Relaxed crystal structures

Li2Ni3O6 (P-1), relaxed in r2SCAN+U:
{"group": "P-1", "cell": {"a": 2.843, "b": 5.753, "c": 6.516, "alpha": 73.77, "beta": 78.39, "gamma": 87.57}, "sites": [["Li", "2i", 0.3373, 0.1976, 0.3031], ["Ni", "1a", 0, 0, 0], ["Ni", "2i", 0.3415, 0.6686, 0.3315], ["O", "2i", 0.111, 0.0824, 0.6962], ["O", "2i", 0.2063, 0.5771, 0.638], ["O", "2i", 0.4927, 0.2185, 0.9792]]}

BiNiO3 (Pnma), relaxed in r2SCAN+U:
{"group": "Pnma", "cell": {"a": 5.647, "b": 7.686, "c": 5.316}, "sites": [["Bi", "4c", 0.0608, 0.25, 0.4832], ["Ni", "4a", 0, 0, 0], ["O", "4c", 0.4454, 0.25, 0.6271], ["O", "8d", 0.1881, 0.5597, 0.6815]]}

LiMg2NiO4 (P4/mmm), relaxed in r2SCAN+U:
{"group": "P4/mmm", "cell": {"a": 4.112, "c": 4.14}, "sites": [["Li", "1a", 0, 0, 0], ["Mg", "2e", 0, 0.5, 0.5], ["Ni", "1c", 0.5, 0.5, 0], ["O", "1b", 0, 0, 0.5], ["O", "1d", 0.5, 0.5, 0.5], ["O", "2f", 0, 0.5, 0]]}

Li2NiAlO4 (Imma), relaxed in r2SCAN+U:
{"group": "Imma", "cell": {"a": 5.597, "b": 8.166, "c": 5.659}, "sites": [["Li", "4a", 0, 0, 0], ["Li", "4c", 0.25, 0.25, 0.25], ["Ni", "4b", 0, 0, 0.5], ["Al", "4d", 0.25, 0.25, 0.75], ["O", "4e", 0, 0.25, 0.5166], ["O", "4e", 0, 0.25, 0.9733], ["O", "8g", 0.25, 0.5179, 0.25]]}

Ni3Al2O8 (C2/m), relaxed in r2SCAN+U:
{"group": "C2/m", "cell": {"a": 9.66, "b": 5.727, "c": 5.617, "beta": 123.7}, "sites": [["Ni", "2a", 0, 0, 0], ["Ni", "2d", 0, 0.5, 0.5], ["Ni", "2b", 0, 0.5, 0], ["Al", "4e", 0.25, 0.25, 0], ["O", "4i", 0.2411, 0, 0.2069], ["O", "4i", 0.7311, 0, 0.2011], ["O", "8j", 0.9837, 0.2696, 0.2166]]}

Ca2Ni2O5 (Pbam), relaxed in r2SCAN+U:
{"group": "Pbam", "cell": {"a": 5.311, "b": 10.049, "c": 3.755}, "sites": [["Ca", "4g", 0.3064, 0.3693, 0], ["Ni", "4h", 0.2688, 0.1262, 0.5], ["O", "2b", 0, 0, 0.5], ["O", "4g", 0.2877, 0.1045, 0], ["O", "4h", 0.0777, 0.289, 0.5]]}

TlNiO3 (P21/c), relaxed in r2SCAN+U:
{"group": "P2_1/n", "cell": {"a": 5.262, "b": 5.383, "c": 7.576, "beta": 89.96}, "sites": [["Tl", "4e", 0.9843, 0.0498, 0.2515], ["Ni", "2b", 0.5, 0, 0], ["Ni", "2c", 0.5, 0, 0.5], ["O", "4e", 0.1044, 0.4546, 0.2397], ["O", "4e", 0.7108, 0.303, 0.0536], ["O", "4e", 0.1916, 0.2128, 0.9403]]}

YNiO3 (R-3), relaxed in r2SCAN+U:
{"group": "R-3", "cell": {"a": 5.4, "c": 12.488}, "sites": [["Y", "6c", 0, 0, 0.2457], ["Ni", "3a", 0, 0, 0], ["Ni", "3b", 0, 0, 0.5], ["O", "18f", 0.0139, 0.4194, 0.7505]]}

LiNiCrO4 (Imma), relaxed in r2SCAN+U:
{"group": "Imma", "cell": {"a": 5.719, "b": 5.847, "c": 8.076}, "sites": [["Cr", "4e", 0, 0.25, 0.8743], ["Ni", "4b", 0, 0, 0.5], ["Li", "4c", 0.25, 0.25, 0.25], ["O", "8h", 0, 0.513, 0.2476], ["O", "8i", 0.2504, 0.25, 0.9975]]}
